Relaxed surfaces of W3C2Os (P-6m2)

Miller indices refer to the conventional cell with roughly a = 2.9 Å, c = 10.1 Å. A slab's termination, or an adsorbate's site, needn't be the most stable one. Unless it was free, the lattice is the bulk crystal's, which may come from another functional.

A (0001) slab (4 C, 2 Os and 6 W atoms), relaxed in r2SCAN with the first 6 atoms held:
12
Lattice="2.8716 0 0 -1.4358 2.4869 0 0 0 32.6724" pbc="T T F"
C 0 1.658 11.633
W 0 0 13.048
Os 0 1.658 15.24
W 0 0 17.432
C 0 1.658 18.847
W 0 0 20.271
W 0 0 7.401
C 0 1.658 8.765
W 0 0 10.214
C 0 1.658 21.674
W 0 0 23.115
Os 0 1.658 25.157

A (10-10) slab (10 C, 5 Os and 15 W atoms), relaxed in r2SCAN with the first 12 atoms held:
30
Lattice="2.8716 0 0 0 10.0623 0 0 0 25.5164" pbc="T T F"
C 0 1.424 10.686
Os 0 5.031 10.686
C 0 8.638 10.686
W 0 0 12.344
W 0 2.839 12.344
W 0 7.223 12.344
C 1.436 1.424 13.173
Os 1.436 5.031 13.173
C 1.436 8.638 13.173
W 1.436 0 14.831
W 1.436 2.839 14.831
W 1.436 7.223 14.831
W 0 0 7.38
W 0 2.932 7.466
W 0 7.131 7.466
C 1.436 1.423 8.136
C 1.436 8.639 8.136
Os 1.436 5.031 8.301
W 1.436 0 9.834
W 1.436 2.806 9.857
W 1.436 7.257 9.857
Os 0 5.031 15.643
C 0 1.417 15.665
C 0 8.645 15.665
W 0 0 17.367
W 0 2.807 17.361
W 0 7.255 17.361
Os 1.436 5.031 17.877
C 1.436 1.475 17.959
C 1.436 8.587 17.959

A (10-11) slab (10 C, 5 Os and 15 W atoms), relaxed in r2SCAN with the first 12 atoms held:
30
Lattice="2.8716 0 0 1.4358 10.3651 0 0 0 26.2245" pbc="T T F"
C 2.872 7.59 10.928
W 2.872 1.563 11.147
C 2.872 10.356 11.612
W 2.872 5.819 12.198
Os 1.436 3.492 12.477
W 2.872 8.575 12.88
C 1.436 6.993 13.343
W 1.436 0.966 13.561
C 1.436 9.759 14.026
W 1.436 5.222 14.613
Os 2.872 2.895 14.891
W 1.436 7.978 15.294
W 2.872 6.834 7.472
Os 1.436 4.711 7.823
W 2.872 9.739 8.057
C 1.436 8.183 8.439
W 1.436 2.235 8.763
C 2.872 0.6 9.09
W 1.436 6.412 9.796
Os 2.872 4.054 10.146
W 1.436 9.176 10.441
C 2.872 6.397 15.771
W 2.872 0.387 15.947
C 2.872 9.171 16.438
W 2.872 4.655 17.089
Os 1.436 2.24 17.154
W 2.872 7.388 17.759
C 1.436 5.821 17.976
W 2.872 10.123 18.312
C 1.436 8.737 18.683

A (20-21) slab (18 C, 9 Os and 27 W atoms), relaxed in r2SCAN with the first 20 atoms held:
54
Lattice="2.8716 0 0 1.4358 20.2777 0 0 0 25.9579" pbc="T T F"
W 1.436 16.85 11.072
C 2.872 10.993 11.184
W 1.436 19.668 11.42
Os 2.872 14.573 11.626
W 2.872 2.208 11.768
C 2.872 18.153 12.068
W 2.872 6.559 12.306
C 1.436 0.702 12.418
W 2.872 9.376 12.654
Os 1.436 4.282 12.86
W 2.872 12.194 13.003
C 1.436 7.861 13.302
W 2.872 16.545 13.54
C 1.436 10.688 13.652
W 2.872 19.363 13.888
Os 1.436 14.268 14.094
W 1.436 1.903 14.237
C 1.436 17.848 14.536
W 1.436 6.254 14.774
C 2.872 0.397 14.886
W 2.872 6.999 7.493
W 2.872 9.977 7.732
Os 1.436 4.936 8.096
W 2.872 12.861 8.166
C 1.436 8.466 8.277
C 1.436 11.292 8.66
W 2.872 17.045 8.691
W 2.872 19.936 8.974
W 1.436 2.592 9.324
Os 1.436 14.849 9.252
C 1.436 18.444 9.558
C 2.872 1.006 9.843
W 1.436 6.859 9.848
W 1.436 9.669 10.165
Os 2.872 4.563 10.483
W 1.436 12.461 10.531
C 2.872 8.172 10.829
W 1.436 9.074 15.143
Os 2.872 3.979 15.324
W 1.436 11.905 15.441
C 2.872 7.573 15.784
C 2.872 10.4 16.128
W 1.436 16.257 16.055
Os 2.872 13.887 16.424
W 1.436 19.045 16.4
W 2.872 1.556 16.749
C 2.872 17.508 16.802
C 1.436 0.163 17.169
W 2.872 6.002 17.306
Os 1.436 3.719 17.528
W 2.872 8.789 17.652
W 2.872 11.57 17.874
C 1.436 7.264 18.056
C 1.436 10.241 18.41
